Relaxed structures: Pmc21 InGaN2(010) [wurtzite (10-10)] on Cm ScAl3N4(010) [wurtzite (11-20)]

3 cells of InGaN2(010) on 1 of ScAl3N4(010), with [001] along [001]; the film is strained by +2.6% and +0.9% in the plane and −1.1% along its normal. The learned potential PET-MAD placed the film on the substrate, for up to three pairs of terminations. DFT then relaxed up to 6 Å on each side of the interface, with the rest of the substrate held and the rest of the film rigid, and the same atoms of each slab alone.

The interface (36 Al, 24 Ga, 24 In, 96 N and 12 Sc atoms), relaxed in r2SCAN+rVV10:
192
Lattice="5.592 0 0 0.0003 10.1111 0 0 0 56" pbc="T T F"
Sc 2.716 4.989 7.505
N 4.553 9.406 7.586
N 4.642 4.471 7.788
N 2.858 1.934 7.871
N 2.779 6.927 7.866
Al 3.014 0.13 7.955
Al 4.407 7.66 7.99
Al 4.484 2.709 8.082
N 1.727 4.414 9.199
Sc 0.026 10.06 9.181
Al 1.829 2.548 9.326
Al 5.574 5.096 9.278
N 0.002 7.06 9.333
Al 1.869 7.601 9.321
N 2.005 9.515 9.319
N 0.006 2.033 9.377
Al 2.841 0.035 10.925
N 2.82 2.008 10.93
N 4.776 4.523 10.922
Sc 2.772 5.04 10.857
N 2.784 7.117 10.945
N 4.581 9.48 10.858
Al 4.686 2.615 10.967
Al 4.636 7.603 10.951
N 0.002 2.079 12.511
Al 1.863 2.544 12.511
N 1.758 4.414 12.511
Al 0.037 5.108 12.511
N 0.039 7.068 12.511
Al 1.907 7.681 12.511
N 1.998 9.583 12.511
Sc 0.002 10.11 12.511
Al 2.833 0.052 14.112
N 2.835 2.012 14.112
Al 4.702 2.625 14.112
N 4.794 4.527 14.112
Sc 2.797 5.054 14.112
N 2.798 7.134 14.112
Al 4.659 7.6 14.112
N 4.554 9.47 14.112
N 0.002 2.079 15.713
Al 1.863 2.544 15.713
N 1.758 4.414 15.713
Al 0.037 5.108 15.713
N 0.039 7.068 15.713
Al 1.907 7.681 15.713
N 1.998 9.583 15.713
Sc 0.002 10.11 15.713
Al 2.833 0.052 17.313
N 2.835 2.012 17.313
Al 4.702 2.625 17.313
N 4.794 4.527 17.313
Sc 2.797 5.054 17.313
N 2.798 7.134 17.313
Al 4.659 7.6 17.313
N 4.554 9.47 17.313
N 0.002 2.079 18.914
Al 1.863 2.544 18.914
N 1.758 4.414 18.914
Al 0.037 5.108 18.914
N 0.039 7.068 18.914
Al 1.907 7.681 18.914
N 1.998 9.583 18.914
Sc 0.002 10.11 18.914
Al 2.838 0.044 20.535
N 2.837 2.007 20.494
Al 4.698 2.619 20.477
N 4.782 4.528 20.512
Sc 2.787 5.033 20.544
N 2.807 7.115 20.476
Al 4.661 7.611 20.498
N 4.577 9.486 20.564
N 0.007 2.051 22.002
Al 1.888 7.665 22.02
Al 1.851 2.505 22.057
Al 0.03 5.09 22.129
N 0.034 7.057 22.062
N 1.769 4.384 22.192
N 1.986 9.566 22.157
Sc 5.57 10.106 22.247
Al 4.722 2.548 23.621
N 2.821 7.057 23.58
N 2.883 1.963 23.666
N 4.77 4.433 23.706
Al 4.64 7.577 23.685
Sc 2.808 5.021 23.802
Al 2.798 10.104 23.82
N 4.526 9.428 23.878
N 0.192 1.795 24.889
Al 1.717 2.629 24.946
Al 1.657 7.641 24.864
N 0.082 6.883 25.044
Al 5.551 5.087 25.309
N 1.921 9.351 25.408
N 1.746 4.393 25.5
Sc 5.429 10.071 25.623
N 4.587 5 26.974
Ga 2.641 4.99 27.133
Ga 2.675 8.736 27.199
N 4.567 8.708 27.234
N 4.51 1.601 27.402
Ga 2.73 1.713 27.793
N 2.018 6.823 27.837
In 5.37 6.853 27.826
In 5.387 3.384 28.127
N 1.984 3.423 28.218
N 1.917 0.073 28.31
In 5.364 0.028 28.54
In 2.58 6.805 30.035
N 4.794 6.797 30.125
N 4.796 3.448 30.266
In 2.61 3.477 30.306
In 2.588 0.031 30.386
N 4.746 0.053 30.522
Ga 5.361 5.156 31.121
Ga 5.373 1.797 31.21
N 1.755 5.183 31.238
Ga 5.36 8.4 31.181
N 1.745 1.773 31.286
N 1.744 8.408 31.253
N 4.541 1.747 32.944
N 4.542 5.117 32.944
N 4.542 8.488 32.944
Ga 2.568 1.747 33.036
Ga 2.568 5.118 33.036
Ga 2.568 8.488 33.036
N 1.979 0.065 33.922
N 1.979 3.436 33.922
N 1.979 6.806 33.922
In 5.37 0.063 33.987
In 5.37 3.433 33.987
In 5.37 6.804 33.987
In 2.575 0.061 36.005
In 2.575 3.432 36.005
In 2.575 6.802 36.005
N 4.774 0.065 36.069
N 4.774 3.435 36.069
N 4.775 6.806 36.069
N 1.746 1.746 37.046
Ga 5.364 1.747 36.956
N 1.746 5.116 37.046
Ga 5.364 5.118 36.956
N 1.746 8.486 37.046
Ga 5.365 8.488 36.956
N 4.541 1.747 38.725
N 4.542 5.117 38.725
N 4.542 8.488 38.725
Ga 2.568 1.747 38.817
Ga 2.568 5.118 38.817
Ga 2.568 8.488 38.817
N 1.979 0.065 39.703
N 1.979 3.436 39.703
N 1.979 6.806 39.703
In 5.37 0.063 39.768
In 5.37 3.433 39.768
In 5.37 6.804 39.768
In 2.575 0.061 41.786
In 2.575 3.432 41.786
In 2.575 6.802 41.786
N 4.774 0.065 41.851
N 4.774 3.435 41.851
N 4.775 6.806 41.851
Ga 5.364 1.747 42.737
Ga 5.364 5.118 42.737
Ga 5.365 8.488 42.737
N 1.746 1.746 42.827
N 1.746 5.116 42.827
N 1.746 8.486 42.827
N 4.538 1.746 44.513
N 4.538 5.116 44.513
N 4.538 8.487 44.513
Ga 2.557 1.746 44.609
Ga 2.557 5.116 44.609
Ga 2.557 8.487 44.609
N 1.987 0.061 45.479
In 5.397 0.061 45.5
N 1.987 3.431 45.479
In 5.397 3.431 45.5
N 1.988 6.802 45.479
In 5.397 6.801 45.5
In 2.535 0.06 47.641
In 2.535 3.43 47.641
In 2.536 6.801 47.641
N 4.71 0.061 47.655
N 4.71 3.431 47.655
N 4.71 6.801 47.655
Ga 5.512 1.745 48.192
Ga 5.512 5.116 48.192
Ga 5.512 8.486 48.192
N 1.698 1.746 48.507
N 1.699 5.116 48.507
N 1.699 8.486 48.507

The strained slab of Pmc21 InGaN2(010) [wurtzite (10-10)] alone (24 Ga, 24 In and 48 N atoms), relaxed in r2SCAN+rVV10:
96
Lattice="5.592 0 0 0.0003 10.1111 0 0 0 34.56" pbc="T T F"
N 4.514 1.748 6.649
N 4.514 5.118 6.649
N 4.514 8.488 6.649
Ga 2.74 1.748 6.985
Ga 2.74 5.118 6.985
Ga 2.74 8.489 6.985
N 1.93 0.062 7.52
In 5.353 0.062 7.518
N 1.93 3.433 7.52
In 5.353 3.433 7.519
N 1.931 6.803 7.52
In 5.353 6.803 7.518
In 2.605 0.062 9.669
N 4.783 0.062 9.686
In 2.605 3.433 9.669
N 4.783 3.433 9.686
In 2.605 6.803 9.669
N 4.783 6.803 9.686
Ga 5.356 1.747 10.553
Ga 5.356 5.118 10.553
Ga 5.356 8.488 10.553
N 1.745 1.748 10.656
N 1.745 5.118 10.656
N 1.745 8.488 10.656
N 4.546 1.746 12.337
N 4.546 5.117 12.337
N 4.546 8.487 12.337
Ga 2.572 1.747 12.429
Ga 2.572 5.117 12.429
Ga 2.572 8.487 12.429
N 1.983 0.065 13.315
N 1.983 3.435 13.315
N 1.984 6.805 13.315
In 5.375 0.062 13.38
In 5.375 3.433 13.38
In 5.375 6.803 13.38
In 2.579 0.061 15.398
In 2.579 3.431 15.398
In 2.579 6.801 15.398
N 4.779 0.064 15.463
N 4.779 3.435 15.463
N 4.779 6.805 15.463
Ga 5.369 1.747 16.349
Ga 5.369 5.117 16.349
Ga 5.369 8.487 16.349
N 1.751 1.745 16.439
N 1.751 5.115 16.439
N 1.751 8.486 16.439
N 4.546 1.746 18.119
N 4.546 5.117 18.119
N 4.546 8.487 18.119
Ga 2.572 1.747 18.21
Ga 2.572 5.117 18.21
Ga 2.572 8.487 18.21
N 1.983 0.065 19.096
N 1.983 3.435 19.096
N 1.984 6.805 19.096
In 5.375 0.062 19.161
In 5.375 3.433 19.161
In 5.375 6.803 19.161
In 2.579 0.061 21.18
N 4.779 0.064 21.244
In 2.579 3.431 21.18
N 4.779 3.435 21.244
In 2.579 6.801 21.18
N 4.779 6.805 21.244
Ga 5.369 1.747 22.13
Ga 5.369 5.117 22.13
Ga 5.369 8.487 22.13
N 1.751 1.745 22.22
N 1.751 5.115 22.22
N 1.751 8.486 22.22
N 4.542 1.745 23.906
N 4.542 5.116 23.906
N 4.542 8.486 23.906
Ga 2.561 1.746 24.002
Ga 2.561 5.116 24.002
Ga 2.561 8.486 24.002
N 1.992 0.06 24.873
In 5.401 0.06 24.893
N 1.992 3.431 24.873
In 5.401 3.43 24.893
N 1.992 6.801 24.873
In 5.402 6.801 24.893
In 2.54 0.059 27.034
N 4.714 0.06 27.048
In 2.54 3.43 27.034
N 4.714 3.43 27.048
In 2.54 6.8 27.034
N 4.714 6.801 27.048
Ga 5.517 1.745 27.585
Ga 5.517 5.115 27.585
Ga 5.517 8.485 27.585
N 1.703 1.745 27.9
N 1.703 5.115 27.9
N 1.703 8.486 27.9

The interface (36 Al, 24 Ga, 24 In, 96 N and 12 Sc atoms), relaxed in r2SCAN+rVV10:
192
Lattice="5.592 0 0 0.0003 10.1111 0 0 0 53.76" pbc="T T F"
Sc 2.716 4.989 6.584
N 4.553 9.406 6.665
N 2.858 1.934 6.95
N 4.642 4.471 6.867
N 2.779 6.927 6.945
Al 3.014 0.13 7.034
Al 4.407 7.66 7.069
Al 4.484 2.709 7.161
N 1.727 4.414 8.278
Sc 0.026 10.06 8.26
Al 1.829 2.548 8.405
Al 5.574 5.096 8.357
N 0.002 7.06 8.412
Al 1.869 7.601 8.4
N 2.005 9.515 8.398
N 0.006 2.033 8.455
Sc 2.772 5.04 9.936
N 4.581 9.48 9.937
Al 2.841 0.035 10.004
N 2.82 2.008 10.009
Al 4.686 2.615 10.046
N 4.776 4.523 10.001
N 2.784 7.117 10.024
Al 4.636 7.603 10.03
N 0.002 2.079 11.59
Al 1.863 2.544 11.59
N 1.758 4.414 11.59
Al 0.037 5.108 11.59
N 0.039 7.068 11.59
Al 1.907 7.681 11.59
N 1.998 9.583 11.59
Sc 0.002 10.11 11.59
Al 2.833 0.052 13.191
N 2.835 2.012 13.191
Al 4.702 2.625 13.191
N 4.794 4.527 13.191
Sc 2.797 5.054 13.191
N 2.798 7.134 13.191
Al 4.659 7.6 13.191
N 4.554 9.47 13.191
N 0.002 2.079 14.792
Al 1.863 2.544 14.792
N 1.758 4.414 14.792
Al 0.037 5.108 14.792
N 0.039 7.068 14.792
Al 1.907 7.681 14.792
N 1.998 9.583 14.792
Sc 0.002 10.11 14.792
Al 2.833 0.052 16.392
N 2.835 2.012 16.392
Al 4.702 2.625 16.392
N 4.794 4.527 16.392
Sc 2.797 5.054 16.392
N 2.798 7.134 16.392
Al 4.659 7.6 16.392
N 4.554 9.47 16.392
N 0.002 2.079 17.993
Al 1.863 2.544 17.993
N 1.758 4.414 17.993
Al 0.037 5.108 17.993
N 0.039 7.068 17.993
Al 1.907 7.681 17.993
N 1.998 9.583 17.993
Sc 0.002 10.11 17.993
Al 2.831 0.057 19.571
N 2.814 2.035 19.61
Al 4.691 2.615 19.585
N 4.795 4.517 19.581
Sc 2.793 5.02 19.645
N 2.795 7.096 19.588
Al 4.643 7.605 19.572
N 4.56 9.483 19.6
N 1.971 9.545 21.097
N 5.558 2.054 21.181
Al 1.806 2.575 21.206
Al 0.041 5.107 21.164
N 0.008 7.059 21.163
Al 1.882 7.636 21.182
Sc 5.584 10.078 21.239
N 1.782 4.449 21.322
Al 2.748 0.085 22.681
N 4.799 4.487 22.721
Al 4.563 7.58 22.709
N 2.735 2.053 22.819
Al 4.624 2.573 22.768
N 2.741 7.017 22.822
N 4.419 9.431 22.769
Sc 2.797 4.924 23.055
N 1.726 9.634 24.053
N 5.408 1.844 24.29
Al 0.001 5.194 24.25
N 5.581 7.14 24.265
Al 1.788 7.815 24.274
Al 1.642 2.251 24.446
Sc 5.454 9.903 24.426
N 1.646 4.292 24.792
In 4.442 7.745 26.147
N 2.287 7.853 26.128
N 2.186 1.518 26.152
In 4.327 1.583 26.209
N 2.031 4.586 26.256
In 4.271 4.642 26.305
Ga 1.695 9.735 26.83
N 5.22 9.721 26.851
Ga 1.58 6.315 27.137
Ga 1.526 2.995 27.27
N 5.193 3.018 27.43
N 5.257 6.313 27.412
N 2.408 9.717 28.697
Ga 4.393 9.707 28.836
N 2.425 6.32 28.906
N 2.4 2.978 28.994
Ga 4.354 2.967 29.115
Ga 4.381 6.354 29.078
In 1.577 1.227 29.908
N 4.967 1.218 29.852
N 4.967 4.663 29.935
In 1.591 8.057 29.873
N 4.975 8.093 29.853
In 1.548 4.677 29.965
In 4.361 1.284 31.949
In 4.362 4.654 31.949
In 4.362 8.024 31.949
N 2.162 1.287 32.013
N 2.162 4.658 32.013
N 2.162 8.028 32.013
Ga 1.572 2.97 32.899
Ga 1.572 6.34 32.899
Ga 1.572 9.711 32.899
N 5.19 2.968 32.989
N 5.19 6.339 32.989
N 5.19 9.709 32.989
N 2.395 2.97 34.669
N 2.395 6.34 34.669
N 2.395 9.71 34.669
Ga 4.369 2.97 34.761
Ga 4.369 6.34 34.761
Ga 4.369 9.71 34.761
N 4.957 1.288 35.647
N 4.957 4.658 35.647
N 4.957 8.029 35.647
In 1.566 1.286 35.712
In 1.566 4.656 35.712
In 1.566 8.026 35.712
In 4.361 1.284 37.73
In 4.362 4.654 37.73
In 4.362 8.024 37.73
N 2.162 1.287 37.794
N 2.162 4.658 37.794
N 2.162 8.028 37.794
Ga 1.572 2.97 38.681
Ga 1.572 6.34 38.681
Ga 1.572 9.711 38.681
N 5.19 2.968 38.771
N 5.19 6.339 38.771
N 5.19 9.709 38.771
N 2.395 2.97 40.45
Ga 4.369 2.97 40.542
N 2.395 6.34 40.45
Ga 4.369 6.34 40.542
N 2.395 9.71 40.45
Ga 4.369 9.71 40.542
N 4.957 1.288 41.428
N 4.957 4.658 41.428
N 4.957 8.029 41.428
In 1.566 1.286 41.493
In 1.566 4.656 41.493
In 1.566 8.026 41.493
In 4.382 1.283 43.524
In 4.383 4.654 43.524
In 4.383 8.024 43.524
N 2.179 1.286 43.57
N 2.179 4.656 43.57
N 2.18 8.026 43.57
Ga 1.559 2.97 44.393
Ga 1.559 6.341 44.393
Ga 1.559 9.711 44.393
N 5.194 2.969 44.554
N 5.194 6.339 44.554
N 5.194 9.71 44.554
N 2.39 2.969 46.222
N 2.391 6.339 46.222
N 2.391 9.71 46.222
Ga 4.362 2.969 46.41
Ga 4.363 6.34 46.41
Ga 4.363 9.71 46.41
In 1.358 1.284 46.975
In 1.358 4.655 46.975
In 1.358 8.025 46.975
N 4.914 1.284 47.203
N 4.914 4.654 47.203
N 4.914 8.025 47.203

The strained slab of Pmc21 InGaN2(010) [wurtzite (10-10)] alone (24 Ga, 24 In and 48 N atoms), relaxed in r2SCAN+rVV10:
96
Lattice="5.592 0 0 0.0003 10.1111 0 0 0 34.56" pbc="T T F"
N 2.161 1.287 6.814
N 2.161 4.657 6.814
N 2.161 8.027 6.814
In 4.208 1.286 6.992
In 4.209 4.657 6.992
In 4.209 8.027 6.992
Ga 1.609 2.972 7.59
Ga 1.609 6.342 7.59
Ga 1.609 9.712 7.59
N 5.226 2.971 7.769
N 5.226 6.342 7.769
N 5.226 9.712 7.769
N 2.435 2.972 9.45
N 2.435 6.342 9.45
N 2.435 9.713 9.45
Ga 4.392 2.971 9.592
Ga 4.392 6.342 9.592
Ga 4.393 9.712 9.592
N 5.013 1.286 10.427
N 5.013 4.657 10.427
N 5.013 8.027 10.427
In 1.622 1.287 10.472
In 1.622 4.657 10.472
In 1.622 8.027 10.472
In 4.4 1.286 12.507
In 4.4 4.656 12.507
In 4.4 8.027 12.507
N 2.201 1.29 12.571
N 2.201 4.66 12.571
N 2.201 8.03 12.571
Ga 1.611 2.972 13.457
N 5.229 2.97 13.547
Ga 1.611 6.342 13.457
N 5.229 6.341 13.547
Ga 1.611 9.713 13.457
N 5.229 9.711 13.547
N 2.434 2.972 15.227
N 2.434 6.342 15.227
N 2.434 9.713 15.227
Ga 4.407 2.972 15.319
Ga 4.407 6.342 15.319
Ga 4.408 9.713 15.319
N 4.996 1.29 16.205
N 4.996 4.66 16.205
N 4.996 8.031 16.205
In 1.605 1.288 16.27
In 1.605 4.658 16.27
In 1.605 8.028 16.27
In 4.4 1.286 18.288
In 4.4 4.656 18.288
In 4.4 8.027 18.288
N 2.201 1.29 18.352
N 2.201 4.66 18.352
N 2.201 8.03 18.352
Ga 1.611 2.972 19.239
Ga 1.611 6.342 19.239
Ga 1.611 9.713 19.239
N 5.229 2.97 19.329
N 5.229 6.341 19.329
N 5.229 9.711 19.329
N 2.434 2.972 21.008
N 2.434 6.342 21.008
N 2.434 9.713 21.008
Ga 4.407 2.972 21.1
Ga 4.407 6.342 21.1
Ga 4.408 9.713 21.1
N 4.996 1.29 21.986
N 4.996 4.66 21.986
N 4.996 8.031 21.986
In 1.605 1.288 22.051
In 1.605 4.658 22.051
In 1.605 8.028 22.051
N 2.218 1.288 24.128
In 4.421 1.286 24.082
N 2.218 4.658 24.128
In 4.421 4.656 24.082
N 2.219 8.028 24.128
In 4.421 8.026 24.082
Ga 1.598 2.972 24.951
Ga 1.598 6.343 24.951
Ga 1.598 9.713 24.951
N 5.233 2.971 25.112
N 5.233 6.341 25.112
N 5.233 9.712 25.112
N 2.429 2.971 26.78
N 2.429 6.341 26.78
N 2.43 9.712 26.78
Ga 4.401 2.971 26.968
Ga 4.402 6.342 26.968
Ga 4.402 9.712 26.968
In 1.397 1.287 27.534
In 1.397 4.657 27.534
In 1.397 8.027 27.534
N 4.953 1.286 27.762
N 4.953 4.657 27.762
N 4.953 8.027 27.762
